Relaxed crystal structures

In7AlAs8 (F-43m), relaxed in r2SCAN:
{"group": "F-43m", "cell": {"a": 12.105}, "sites": [["In", "4a", 0, 0, 0], ["In", "24g", 0.0006, 0.25, 0.25], ["Al", "4b", 0.5, 0.5, 0.5], ["As", "16e", 0.3803, 0.3803, 0.3803], ["As", "16e", 0.875, 0.875, 0.875]]}

Ga7AlBi8 (F-43m), relaxed in r2SCAN:
{"group": "F-43m", "cell": {"a": 12.715}, "sites": [["Ga", "4a", 0, 0, 0], ["Ga", "24g", 0.0001, 0.25, 0.25], ["Al", "4b", 0.5, 0.5, 0.5], ["Bi", "16e", 0.3749, 0.3749, 0.3749], ["Bi", "16e", 0.8751, 0.8751, 0.8751]]}

Ga7AlSb8 (F-43m), relaxed in r2SCAN:
{"group": "F-43m", "cell": {"a": 12.277}, "sites": [["Ga", "4a", 0, 0, 0], ["Ga", "24g", 0.0001, 0.25, 0.25], ["Al", "4b", 0.5, 0.5, 0.5], ["Sb", "16e", 0.3747, 0.3747, 0.3747], ["Sb", "16e", 0.875, 0.875, 0.875]]}

In7AlSb8 (F-43m), relaxed in r2SCAN:
{"group": "F-43m", "cell": {"a": 13.013}, "sites": [["In", "4a", 0, 0, 0], ["In", "24g", 0.0005, 0.25, 0.25], ["Al", "4b", 0.5, 0.5, 0.5], ["Sb", "16e", 0.3793, 0.3793, 0.3793], ["Sb", "16e", 0.875, 0.875, 0.875]]}

InP (F-43m), no spin, relaxed in r2SCAN:
{"group": "F-43m", "cell": {"a": 5.907}, "sites": [["In", "4a", 0, 0, 0], ["P", "4c", 0.25, 0.25, 0.25]]}
